Relaxed surfaces of Ta9W12SnBi (P4mm)

Miller indices refer to the conventional cell with roughly a = 3.2 Å, c = 39.2 Å. A slab's termination, or an adsorbate's site, needn't be the most stable one. Unless it was free, the lattice is the bulk crystal's, which may come from another functional.

A (001) slab (1 Bi, 1 Sn, 9 Ta and 12 W atoms), relaxed in r2SCAN with the first 17 atoms held:
23
Lattice="3.2263 0 0 0 3.2263 0 0 0 50.8204" pbc="T T F"
Ta 0 0 12.68
W 1.613 1.613 14.346
W 0 0 15.847
Ta 1.613 1.613 17.514
W 0 0 19.115
Ta 1.613 1.613 20.713
W 0 0 22.377
W 1.613 1.613 23.891
Ta 0 0 25.532
W 1.613 1.613 27.172
W 0 0 28.686
Ta 1.613 1.613 30.35
W 0 0 31.949
Ta 1.613 1.613 33.549
W 0 0 35.214
W 1.613 1.613 36.718
Ta 0 0 38.38
Bi 1.613 1.613 7.431
Ta 0 0 9.561
W 1.613 1.613 11.073
W 1.613 1.613 39.994
Ta 0 0 41.499
Sn 1.613 1.613 43.465

A (110) slab (5 Bi, 5 Sn, 45 Ta and 60 W atoms), relaxed in r2SCAN:
115
Lattice="4.5627 0 0 0 39.1781 0 0 0 24.0254" pbc="T T F"
Bi 2.281 22.405 6.234
Sn 2.281 16.752 6.285
W 2.281 14.111 7.446
Ta 0 15.604 7.369
Ta 0 23.6 7.39
W 2.281 25.082 7.441
Ta 0 0.004 7.482
W 2.281 1.635 7.544
W 0 3.098 7.544
Ta 2.281 4.743 7.473
W 0 6.317 7.473
Ta 2.281 7.883 7.482
Ta 0 12.595 7.509
Ta 0 26.591 7.518
Ta 2.281 31.302 7.485
W 0 32.867 7.474
Ta 2.281 34.442 7.475
W 0 36.087 7.544
W 2.281 37.55 7.544
W 0 9.529 7.56
W 2.281 10.956 7.563
W 2.281 28.229 7.569
W 0 29.656 7.565
Bi 0 21.345 9.39
Ta 2.281 15.835 9.544
Sn 0 17.594 9.478
Ta 2.281 23.336 9.531
Ta 2.281 0.003 9.736
W 0 1.611 9.737
W 2.281 3.125 9.732
Ta 0 4.752 9.727
W 2.281 6.328 9.72
Ta 0 7.901 9.736
W 0 14.299 9.718
W 0 24.875 9.714
Ta 0 31.28 9.738
W 2.281 32.854 9.722
Ta 0 34.43 9.727
W 2.281 36.058 9.732
W 0 37.572 9.737
W 2.281 9.539 9.753
W 0 11.051 9.759
Ta 2.281 12.694 9.754
Ta 2.281 26.486 9.76
W 0 28.128 9.767
W 2.281 29.643 9.756
Ta 0 0.003 12.013
W 2.281 1.618 12.013
W 0 3.125 12.013
Ta 2.281 4.761 12.013
W 0 6.335 12.013
Ta 2.281 7.907 12.013
W 0 9.566 12.013
W 2.281 11.078 12.013
Ta 0 12.76 12.013
W 2.281 14.399 12.013
Ta 0 15.906 12.013
Sn 2.281 17.721 12.013
Bi 2.281 21.291 12.013
Ta 0 23.259 12.013
W 2.281 24.767 12.013
Ta 0 26.406 12.013
W 2.281 28.097 12.013
W 0 29.613 12.013
Ta 2.281 31.273 12.013
W 0 32.845 12.013
Ta 2.281 34.42 12.013
W 0 36.058 12.013
W 2.281 37.564 12.013
Ta 2.281 0.003 14.289
W 0 1.611 14.289
W 2.281 3.125 14.294
Ta 0 4.752 14.299
W 2.281 6.328 14.305
Ta 0 7.901 14.289
W 2.281 9.539 14.272
W 0 11.051 14.266
Ta 2.281 12.694 14.272
W 0 14.299 14.308
W 0 24.875 14.312
Ta 2.281 26.486 14.265
W 0 28.128 14.258
W 2.281 29.643 14.27
Ta 0 31.28 14.287
W 2.281 32.854 14.304
Ta 0 34.43 14.299
W 2.281 36.058 14.294
W 0 37.572 14.289
Ta 2.281 15.835 14.481
Sn 0 17.594 14.547
Ta 2.281 23.336 14.495
Bi 0 21.345 14.635
Ta 0 0.004 16.543
W 2.281 1.635 16.481
W 0 3.098 16.481
Ta 2.281 7.883 16.543
W 0 9.529 16.465
W 2.281 10.956 16.462
Ta 0 12.595 16.516
Ta 0 26.591 16.507
W 2.281 28.229 16.456
W 0 29.656 16.46
Ta 2.281 31.302 16.541
Ta 2.281 34.442 16.55
W 0 36.087 16.481
W 2.281 37.55 16.481
Ta 2.281 4.743 16.553
W 0 6.317 16.552
W 2.281 14.111 16.58
Ta 0 23.6 16.636
W 2.281 25.082 16.584
W 0 32.867 16.552
Ta 0 15.604 16.656
Sn 2.281 16.752 17.74
Bi 2.281 22.405 17.792

A (112) slab (5 Bi, 5 Sn, 45 Ta and 60 W atoms), relaxed in r2SCAN with the first 47 atoms held:
115
Lattice="4.5627 0 0 0 39.4429 0 0 0 28.1194" pbc="T T F"
Ta 0 38.387 11.808
W 2.281 0.574 11.997
Bi 0 20.163 11.982
W 0 2.078 12.173
Ta 2.281 22.251 12.225
Ta 2.281 3.731 12.365
W 0 23.756 12.4
W 0 5.319 12.55
Ta 2.281 25.358 12.587
Ta 2.281 6.908 12.735
W 0 27.013 12.78
W 0 8.562 12.928
W 2.281 28.504 12.953
W 2.281 10.056 13.102
Ta 0 30.16 13.146
Ta 0 11.707 13.294
W 2.281 31.75 13.332
W 2.281 13.309 13.481
Ta 0 33.337 13.516
Ta 0 14.823 13.657
W 2.281 34.99 13.709
Sn 2.281 16.663 13.871
W 0 36.494 13.884
Ta 2.281 38.123 14.074
Bi 2.281 19.899 14.248
W 0 0.31 14.264
W 2.281 1.814 14.439
Ta 0 21.987 14.491
Ta 0 3.467 14.631
W 2.281 23.492 14.667
W 2.281 5.055 14.816
Ta 0 25.094 14.853
Ta 0 6.644 15.001
W 2.281 26.749 15.046
W 2.281 8.298 15.194
W 0 28.24 15.22
W 0 9.792 15.368
Ta 2.281 29.896 15.412
Ta 2.281 11.443 15.56
W 0 31.486 15.598
W 0 13.045 15.747
Ta 2.281 33.074 15.782
Ta 2.281 14.559 15.923
W 0 34.726 15.975
Sn 0 16.399 16.137
W 2.281 36.23 16.15
Ta 0 37.859 16.34
Bi 0 22.128 6.333
Ta 2.281 23.154 7.636
W 0 24.607 7.88
Ta 2.281 26.092 8.14
W 0 27.717 8.383
W 2.281 29.132 8.553
Ta 0 30.784 8.674
W 2.281 32.346 8.845
Ta 0 33.912 9.037
W 2.281 35.551 9.295
Bi 2.281 20.735 9.425
W 0 37.009 9.457
Ta 2.281 38.658 9.595
W 0 0.852 9.836
Ta 0 22.638 9.759
W 2.281 2.314 10.014
W 2.281 24.122 10.116
Ta 0 3.989 10.15
W 2.281 5.571 10.329
Ta 0 25.713 10.355
Ta 0 7.142 10.517
W 2.281 27.341 10.551
Sn 0 16.377 10.727
W 0 28.845 10.722
W 2.281 8.813 10.768
W 0 10.246 10.927
Ta 2.281 30.48 10.902
Ta 2.281 11.92 11.087
W 0 32.051 11.073
W 0 13.461 11.243
Ta 2.281 33.628 11.261
Ta 2.281 14.969 11.459
W 0 35.262 11.455
W 2.281 36.776 11.634
W 2.281 0.028 16.513
W 0 1.543 16.692
Ta 2.281 21.827 16.657
Ta 2.281 3.176 16.886
W 0 23.329 16.908
W 0 4.752 17.076
Ta 2.281 24.871 17.054
Ta 2.281 6.323 17.247
W 0 26.555 17.215
W 0 7.959 17.426
W 2.281 27.99 17.38
Bi 0 20.395 17.51
W 2.281 9.461 17.603
Ta 0 29.662 17.627
Ta 0 11.086 17.797
W 2.281 31.234 17.82
W 2.281 12.67 18.032
Ta 0 32.817 17.996
W 2.281 34.491 18.132
W 0 35.953 18.311
Ta 0 14.164 18.373
Sn 2.281 15.809 18.649
Ta 2.281 37.592 18.553
W 0 39.241 18.688
W 2.281 1.255 18.851
Ta 0 2.896 19.113
W 2.281 4.461 19.303
Ta 0 6.021 19.477
W 2.281 7.669 19.6
W 0 9.085 19.771
Ta 2.281 10.707 20.022
W 0 12.196 20.264
Ta 2.281 13.653 20.543
Sn 0 14.631 21.784

A (111) slab (5 Bi, 5 Sn, 45 Ta and 60 W atoms), relaxed in r2SCAN with the first 41 atoms held:
115
Lattice="4.5627 0 0 2.2814 39.2444 0 0 0 26.0981" pbc="T T F"
Ta 4.563 4.413 11.059
W 2.281 6.009 11.152
Ta 4.563 7.606 11.245
W 2.281 9.269 11.342
W 4.563 10.77 11.429
Ta 2.281 12.429 11.526
W 4.563 14.039 11.619
Ta 2.281 15.561 11.708
Sn 4.563 17.411 11.816
Bi 4.563 20.663 12.005
Ta 2.281 22.761 12.127
W 4.563 24.273 12.215
Ta 2.281 25.884 12.309
W 4.563 27.547 12.406
W 2.281 29.046 12.493
Ta 4.563 30.71 12.59
W 2.281 32.309 12.683
Ta 4.563 33.904 12.776
W 2.281 35.565 12.873
W 4.563 37.076 12.961
Ta 2.281 38.714 13.056
W 2.281 1.107 13.151
W 4.563 2.619 13.24
Ta 2.281 4.28 13.336
W 4.563 5.876 13.429
Ta 2.281 7.473 13.522
W 4.563 9.136 13.619
W 2.281 10.637 13.706
Ta 4.563 12.296 13.803
W 2.281 13.907 13.897
Ta 4.563 15.428 13.985
Sn 2.281 17.278 14.093
Bi 2.281 20.53 14.283
Ta 4.563 22.628 14.405
W 2.281 24.141 14.493
Ta 4.563 25.751 14.587
W 2.281 27.415 14.683
W 4.563 28.914 14.771
Ta 2.281 30.577 14.868
W 4.563 32.176 14.961
Ta 2.281 33.771 15.054
Bi 4.562 22.283 6.262
Ta 2.281 23.388 7.504
W 4.561 24.853 7.661
Ta 2.281 26.354 7.829
W 4.563 27.991 7.976
W 2.281 29.416 8.064
Ta 4.563 31.074 8.089
W 2.281 32.643 8.171
Ta 4.563 34.221 8.272
W 2.282 35.875 8.437
W 4.563 37.34 8.519
Ta 2.281 38.993 8.565
W 2.282 1.397 8.715
Sn 2.28 16.936 8.675
W 4.563 2.863 8.803
Ta 2.282 4.544 8.833
W 4.562 6.133 8.919
Ta 2.281 7.712 9.017
W 4.563 9.395 9.17
W 2.282 10.835 9.249
Ta 4.563 12.518 9.309
W 2.28 14.067 9.377
Bi 2.282 21.05 9.374
Ta 4.561 15.589 9.497
Ta 4.562 22.983 9.65
W 2.281 24.5 9.918
Ta 4.562 26.105 10.061
W 2.281 27.743 10.163
W 4.563 29.255 10.246
Ta 2.281 30.899 10.331
W 4.563 32.478 10.41
Ta 2.282 34.064 10.507
W 4.563 35.709 10.609
W 2.282 37.231 10.702
Ta 4.563 38.856 10.793
W 4.563 1.239 10.891
W 2.281 2.764 10.974
W 4.563 35.421 15.138
W 2.281 36.946 15.222
Ta 4.562 38.573 15.319
W 4.562 0.955 15.41
W 2.281 2.477 15.504
Ta 4.563 4.121 15.605
W 2.281 5.707 15.703
Ta 4.563 7.286 15.784
W 2.281 8.931 15.868
W 4.563 10.441 15.957
Ta 2.282 12.079 16.056
W 4.564 13.679 16.189
Ta 2.283 15.198 16.441
Sn 4.565 16.883 16.617
Ta 2.28 22.595 16.582
W 4.562 24.111 16.735
Ta 2.281 25.66 16.798
W 4.562 27.346 16.861
W 2.281 28.788 16.942
Ta 4.563 30.472 17.093
W 2.281 32.052 17.193
Ta 4.562 33.641 17.277
W 2.281 35.323 17.309
W 4.562 36.788 17.398
Ta 2.281 38.438 17.548
W 2.281 0.848 17.591
Bi 4.561 21.264 17.568
W 4.562 2.313 17.675
Ta 2.282 3.968 17.841
W 4.564 5.545 17.941
Ta 2.281 7.116 18.025
W 4.562 8.775 18.052
W 2.281 10.199 18.141
Ta 4.563 11.842 18.293
W 2.283 13.346 18.444
Ta 4.566 14.824 18.627
Sn 2.284 15.856 19.83

A (113) slab (5 Bi, 5 Sn, 45 Ta and 60 W atoms), relaxed in r2SCAN with the first 68 atoms held:
115
Lattice="4.5627 0 0 2.2814 39.7714 0 0 0 30.0707" pbc="T T F"
W 4.563 31.488 11.705
Ta 2.281 6.327 11.941
Bi 4.563 19.604 11.945
Ta 2.281 33.062 11.98
W 4.563 7.968 12.228
Ta 2.281 21.674 12.306
W 4.563 34.701 12.266
W 2.281 9.449 12.487
W 2.281 36.192 12.527
W 4.563 23.167 12.567
Ta 4.563 11.087 12.773
Ta 2.281 24.756 12.845
Ta 4.563 37.808 12.809
W 2.281 12.676 13.05
W 4.563 26.397 13.131
W 2.281 39.424 13.091
Ta 4.563 14.177 13.312
W 2.281 1.145 13.352
W 2.281 27.876 13.39
Ta 4.563 2.784 13.638
Sn 2.281 16.002 13.631
Ta 4.563 29.518 13.677
W 2.281 4.359 13.913
W 2.281 31.095 13.952
Ta 4.563 5.935 14.189
Bi 2.281 19.211 14.192
Ta 4.563 32.67 14.227
W 2.281 7.575 14.475
W 2.281 34.308 14.513
Ta 4.563 21.282 14.554
W 4.563 9.057 14.734
W 2.281 22.774 14.814
W 4.563 35.8 14.774
Ta 2.281 10.694 15.02
Ta 4.563 24.363 15.092
Ta 2.281 37.416 15.056
W 4.563 12.283 15.298
W 4.563 39.032 15.339
W 2.281 26.005 15.379
W 4.563 0.752 15.599
Ta 2.281 13.784 15.56
W 4.563 27.484 15.637
Ta 2.281 2.391 15.885
Sn 4.563 15.61 15.879
Ta 2.281 29.125 15.924
W 4.563 3.967 16.161
W 4.563 30.703 16.199
Ta 2.281 5.542 16.436
Bi 4.563 18.819 16.439
Ta 2.281 32.277 16.474
W 4.563 7.183 16.723
Ta 2.281 20.889 16.801
W 4.563 33.916 16.761
W 2.281 8.664 16.981
W 2.281 35.407 17.021
W 4.563 22.382 17.062
Ta 4.563 10.301 17.267
Ta 2.281 23.971 17.339
Ta 4.563 37.023 17.304
W 2.281 11.89 17.545
W 4.563 25.612 17.626
W 2.281 38.639 17.586
W 2.281 0.359 17.846
Ta 4.563 13.391 17.807
W 2.281 27.091 17.884
Ta 4.563 1.999 18.133
Sn 2.281 15.217 18.126
Ta 4.563 28.733 18.171
Bi 4.562 21.884 6.415
Ta 2.281 22.838 7.772
W 4.562 24.268 8.106
Ta 2.282 25.735 8.44
W 4.564 27.339 8.777
W 2.282 28.739 9.026
Ta 4.563 30.377 9.235
Bi 2.282 20.331 9.4
W 2.281 31.923 9.499
Ta 4.563 33.477 9.785
Ta 4.563 22.189 9.882
W 2.281 35.104 10.129
W 2.281 23.657 10.306
W 4.563 36.557 10.379
Ta 4.563 25.232 10.634
Ta 2.281 38.202 10.617
W 2.282 26.839 10.925
W 2.282 0.057 10.952
W 4.562 1.511 11.213
W 4.563 28.331 11.178
Ta 2.28 3.181 11.44
Ta 2.281 29.947 11.45
W 4.563 4.759 11.705
W 2.282 3.545 18.406
W 2.281 30.302 18.407
Ta 4.563 5.103 18.663
Ta 4.563 31.881 18.673
W 2.282 6.723 18.935
W 2.282 33.549 18.898
W 4.562 8.212 19.193
W 4.563 35.004 19.159
Ta 2.281 9.821 19.482
Ta 2.281 36.63 19.497
W 4.563 38.274 19.732
W 4.562 11.383 19.808
W 2.282 39.725 19.983
Ta 2.281 12.854 20.232
Ta 2.281 1.576 20.335
W 4.562 3.133 20.616
Sn 4.562 14.474 20.596
Ta 2.282 4.676 20.876
W 4.563 6.309 21.089
W 2.281 7.713 21.339
Ta 4.562 9.312 21.683
W 2.281 10.785 22.009
Ta 4.562 12.223 22.373
Sn 2.282 13.126 23.669

A (102) slab (4 Bi, 4 Sn, 36 Ta and 48 W atoms), relaxed in r2SCAN with the first 34 atoms held:
92
Lattice="3.2263 0 0 0 39.7059 0 0 0 27.6698" pbc="T T F"
W 1.613 24.122 11.484
Ta 0 15.249 11.658
W 0 35.544 11.731
Ta 1.613 7.124 11.955
W 1.613 27.358 12.017
Ta 0 38.657 12.243
W 1.613 10.251 12.47
Ta 1.613 30.484 12.532
W 0 2.064 12.756
Ta 0 22.365 12.83
W 1.613 13.483 13.002
Ta 1.613 33.641 13.052
W 0 5.284 13.286
Ta 0 25.452 13.338
Sn 1.613 16.815 13.551
W 1.613 36.776 13.568
W 0 8.505 13.817
W 0 28.577 13.853
W 1.613 0.308 14.102
Bi 1.613 20.029 14.08
Ta 0 11.629 14.331
W 0 31.802 14.384
Ta 1.613 3.444 14.618
W 1.613 23.598 14.668
Ta 0 14.724 14.841
W 0 35.02 14.914
Ta 1.613 6.6 15.138
W 1.613 26.834 15.201
Ta 0 38.133 15.427
W 1.613 9.727 15.653
Ta 1.613 29.96 15.716
W 0 1.54 15.939
Ta 0 21.841 16.013
W 1.613 12.959 16.185
Bi 1.613 22.479 6.79
W 0 9.713 7.675
Ta 0 12.437 7.878
W 1.613 1.409 7.971
Ta 0 15.092 8.133
W 0 32.836 8.183
Ta 1.613 4.454 8.423
W 1.613 24.793 8.431
Ta 1.613 7.7 8.737
W 0 36.149 8.798
Ta 0 39.226 8.983
W 1.613 27.952 9.094
Ta 1.613 31.07 9.246
Ta 0 23.004 9.343
W 1.613 10.747 9.39
W 0 2.593 9.634
Sn 1.613 16.932 9.743
W 1.613 13.838 9.772
Ta 1.613 34.168 9.864
W 0 5.832 10.02
Ta 0 26.035 10.197
W 1.613 37.34 10.37
W 0 8.991 10.661
Bi 1.613 20.759 10.658
W 0 29.157 10.669
W 1.613 0.826 10.944
Ta 0 12.123 11.206
W 0 32.333 11.174
Ta 1.613 3.986 11.463
Ta 1.613 33.1 16.206
W 0 4.753 16.497
Ta 0 24.957 16.469
W 1.613 36.259 16.727
Sn 1.613 16.096 16.896
W 0 7.929 16.994
W 0 28.093 17.004
W 1.613 39.449 17.3
Ta 0 11.056 17.496
W 0 31.254 17.652
Ta 1.613 2.918 17.809
W 1.613 23.216 17.91
Bi 1.613 20.032 17.989
W 0 34.491 18.034
Ta 0 14.107 18.309
W 1.613 26.337 18.28
Ta 1.613 6.019 18.421
W 1.613 9.102 18.577
Ta 0 37.562 18.688
W 0 0.933 18.871
Ta 1.613 29.386 18.925
W 1.613 12.349 19.244
Ta 1.613 32.645 19.25
W 0 4.252 19.489
Ta 0 22.025 19.589
W 1.613 35.671 19.703
Ta 0 24.677 19.779
W 0 27.394 19.998
Sn 1.613 14.575 20.915

A (103) slab (4 Bi, 4 Sn, 36 Ta and 48 W atoms), relaxed in r2SCAN with the first 34 atoms held:
92
Lattice="3.2263 0 0 0 40.356 0 0 0 27.3746" pbc="T T F"
Ta 0 20.973 11.421
Ta 1.613 1.97 11.711
Sn 1.613 15.384 11.701
Ta 1.613 29.09 11.764
Ta 0 10.152 12.071
Ta 0 37.261 12.121
Ta 0 24.01 12.171
Ta 1.613 5.075 12.478
Bi 1.613 18.546 12.483
Ta 1.613 32.196 12.532
Ta 0 13.197 12.823
W 0 27.085 12.931
W 0 40.323 12.878
W 1.613 8.152 13.238
W 1.613 35.281 13.294
W 1.613 22.057 13.35
W 0 3.135 13.66
W 0 30.258 13.714
W 1.613 11.331 14.023
W 1.613 25.241 14.137
W 1.613 38.466 14.081
W 0 6.305 14.443
W 0 33.424 14.497
Ta 0 20.2 14.553
Ta 1.613 1.196 14.843
Sn 1.613 14.61 14.833
Ta 1.613 28.316 14.896
Ta 0 9.378 15.203
Ta 0 23.237 15.303
Ta 0 36.487 15.253
Ta 1.613 4.301 15.61
Bi 1.613 17.772 15.615
Ta 1.613 31.422 15.664
Ta 0 12.424 15.955
Sn 1.613 15.587 7.463
W 0 31.758 7.625
W 1.613 12.821 7.92
W 1.613 26.905 8.107
W 1.613 40.03 8.053
Ta 0 22.259 8.194
W 0 7.874 8.43
Ta 1.613 29.904 8.545
W 0 35.009 8.51
Ta 1.613 2.683 8.734
Ta 0 10.916 8.946
Bi 1.613 19.848 8.945
Ta 0 38.065 8.919
Ta 0 24.899 9.024
Ta 1.613 5.903 9.333
Ta 1.613 32.956 9.407
Ta 0 14.006 9.556
W 0 0.733 9.793
W 0 27.897 9.823
W 1.613 8.939 10.137
W 1.613 22.888 10.17
W 1.613 36.078 10.164
W 0 3.928 10.449
W 0 31.029 10.561
W 1.613 12.117 10.888
W 1.613 26.008 11.033
W 1.613 39.223 10.97
W 0 7.065 11.338
W 0 34.181 11.407
W 0 26.334 16.034
W 0 39.567 15.967
W 1.613 7.377 16.349
W 1.613 34.525 16.404
W 1.613 21.308 16.474
W 0 2.364 16.814
W 0 29.465 16.929
W 1.613 10.484 17.195
W 1.613 24.473 17.234
W 1.613 37.67 17.21
W 0 5.496 17.551
W 0 32.661 17.581
Ta 0 19.428 17.776
Ta 1.613 0.438 17.967
Ta 1.613 27.497 18.038
Sn 1.613 13.478 18.308
Ta 0 8.491 18.375
Ta 0 22.511 18.458
Ta 0 35.683 18.456
Ta 1.613 30.717 18.644
Ta 1.613 3.491 18.83
W 0 25.514 18.948
W 0 38.739 18.864
Ta 0 11.203 19.129
W 1.613 6.49 19.275
W 1.613 33.717 19.322
W 1.613 20.594 19.409
W 0 1.637 19.749
Bi 1.613 17.679 19.72

A (101) slab (4 Bi, 4 Sn, 36 Ta and 48 W atoms), relaxed in r2SCAN with the first 34 atoms held:
92
Lattice="3.2263 0 0 0 39.3107 0 0 0 27.4925" pbc="T T F"
W 1.613 10.752 11.449
W 0 32.386 11.612
W 1.613 14.016 11.718
W 0 35.637 11.88
Sn 1.613 17.381 11.995
Ta 0 38.781 12.139
Bi 1.613 20.628 12.262
W 0 2.614 12.397
W 1.613 24.233 12.559
W 0 5.867 12.665
W 1.613 27.501 12.828
W 0 9.121 12.933
Ta 1.613 30.658 13.088
Ta 0 12.276 13.193
Ta 1.613 33.847 13.351
Ta 0 15.402 13.45
W 1.613 37.014 13.612
W 1.613 0.973 13.881
Ta 0 22.59 14.042
Ta 1.613 4.14 14.142
Ta 0 25.708 14.299
Ta 1.613 7.328 14.404
W 0 28.865 14.559
W 1.613 10.487 14.664
W 0 32.122 14.827
W 1.613 13.751 14.933
W 0 35.372 15.095
Sn 1.613 17.117 15.21
Ta 0 38.516 15.354
Bi 1.613 20.363 15.478
W 0 2.349 15.613
W 1.613 23.968 15.775
W 0 5.602 15.881
W 1.613 27.236 16.044
Ta 0 23.896 7.374
W 1.613 1.686 7.633
Ta 1.613 4.479 7.784
Sn 1.613 16.975 7.762
Ta 0 26.494 7.806
Ta 1.613 7.778 8.103
W 0 29.138 8.279
Bi 1.613 21.578 8.415
W 1.613 10.879 8.471
W 0 32.61 8.619
W 1.613 14.323 8.666
Ta 0 39.101 8.832
W 0 36.059 8.89
W 0 2.885 9.278
W 1.613 24.643 9.302
W 0 6.099 9.365
W 0 9.325 9.735
W 1.613 27.743 9.694
Ta 1.613 30.905 9.845
Ta 0 12.53 9.961
Ta 0 15.734 10.079
Ta 1.613 34.127 10.111
W 1.613 37.336 10.374
W 1.613 1.224 10.687
Ta 0 22.853 10.756
Ta 1.613 4.426 10.957
Ta 0 25.974 11.134
Ta 1.613 7.565 11.195
W 0 29.145 11.387
W 0 8.838 16.107
Ta 1.613 30.417 16.297
Ta 0 12.008 16.351
Ta 1.613 33.565 16.529
Ta 0 15.152 16.784
W 1.613 36.763 16.807
W 1.613 0.649 17.121
Ta 1.613 3.86 17.38
Ta 0 22.264 17.417
Ta 0 25.466 17.513
Ta 1.613 7.081 17.653
W 1.613 10.235 17.794
W 0 28.664 17.775
W 0 31.898 18.116
W 1.613 13.297 18.191
W 0 35.096 18.211
W 0 1.934 18.601
Ta 0 38.191 18.658
W 1.613 23.679 18.827
W 0 5.369 18.874
Sn 1.613 16.24 19.04
W 1.613 27.068 19.002
W 0 8.861 19.217
Ta 1.613 30.265 19.395
Ta 0 11.493 19.718
Bi 1.613 20.961 19.678
Ta 1.613 33.511 19.731
W 1.613 36.277 19.861
Ta 0 14.081 20.134

A (103) slab (4 Bi, 4 Sn, 36 Ta and 48 W atoms), relaxed in r2SCAN with the first 35 atoms held:
92
Lattice="3.2263 0 0 0 40.356 0 0 0 27.1195" pbc="T T F"
Ta 1.613 2.743 11.401
Sn 1.613 16.157 11.392
Ta 1.613 29.864 11.455
Ta 0 10.926 11.761
Ta 0 38.034 11.812
Ta 0 24.784 11.862
Ta 1.613 5.849 12.169
Bi 1.613 19.32 12.173
Ta 1.613 32.97 12.222
Ta 0 13.971 12.514
W 0 0.741 12.568
W 0 27.859 12.621
W 1.613 8.926 12.929
W 1.613 22.831 13.041
W 1.613 36.055 12.984
W 0 3.909 13.351
W 0 31.032 13.405
W 1.613 12.105 13.714
W 1.613 26.015 13.827
W 1.613 39.24 13.771
W 0 7.079 14.134
Ta 0 20.973 14.244
W 0 34.198 14.187
Ta 1.613 1.97 14.534
Sn 1.613 15.384 14.524
Ta 1.613 29.09 14.587
Ta 0 10.152 14.894
Ta 0 37.261 14.944
Ta 0 24.01 14.994
Ta 1.613 5.075 15.301
Bi 1.613 18.546 15.306
Ta 1.613 32.196 15.355
Ta 0 13.197 15.646
W 0 40.323 15.701
W 0 27.085 15.754
Sn 1.613 16.36 7.158
W 1.613 13.595 7.612
W 1.613 0.398 7.759
W 1.613 27.8 7.772
Ta 0 23.07 7.875
W 0 8.64 8.12
W 0 35.757 8.178
Ta 1.613 3.455 8.428
Ta 1.613 30.535 8.393
Ta 0 11.691 8.637
Bi 1.613 20.652 8.602
Ta 0 38.793 8.636
Ta 0 25.704 8.682
Ta 1.613 6.674 9.022
Ta 1.613 33.773 9.093
Ta 0 14.78 9.249
W 0 1.493 9.477
W 0 28.668 9.574
W 1.613 9.711 9.825
W 1.613 23.684 9.847
W 1.613 36.829 9.88
W 0 4.697 10.139
W 0 31.82 10.186
W 1.613 12.889 10.579
W 1.613 26.78 10.716
W 1.613 39.992 10.666
W 0 7.837 11.029
Ta 0 21.719 11.079
W 0 34.95 11.089
W 1.613 8.152 16.04
W 1.613 35.302 16.093
W 1.613 22.072 16.176
W 0 3.137 16.507
W 0 30.262 16.553
W 1.613 11.26 16.885
W 1.613 38.44 16.918
W 1.613 25.214 16.954
W 0 6.272 17.241
W 0 33.434 17.291
Ta 0 20.176 17.459
Ta 1.613 1.215 17.669
Ta 1.613 28.342 17.738
Sn 1.613 14.273 17.997
Ta 0 9.269 18.065
Ta 0 36.451 18.133
Ta 0 23.23 18.183
Ta 1.613 4.27 18.52
Ta 1.613 31.423 18.548
W 0 26.23 18.622
W 0 39.527 18.574
Ta 0 11.991 18.813
W 1.613 7.269 18.965
W 1.613 34.501 19.002
W 1.613 21.295 19.119
Bi 1.613 18.347 19.331
W 0 2.417 19.449
W 0 29.597 19.487
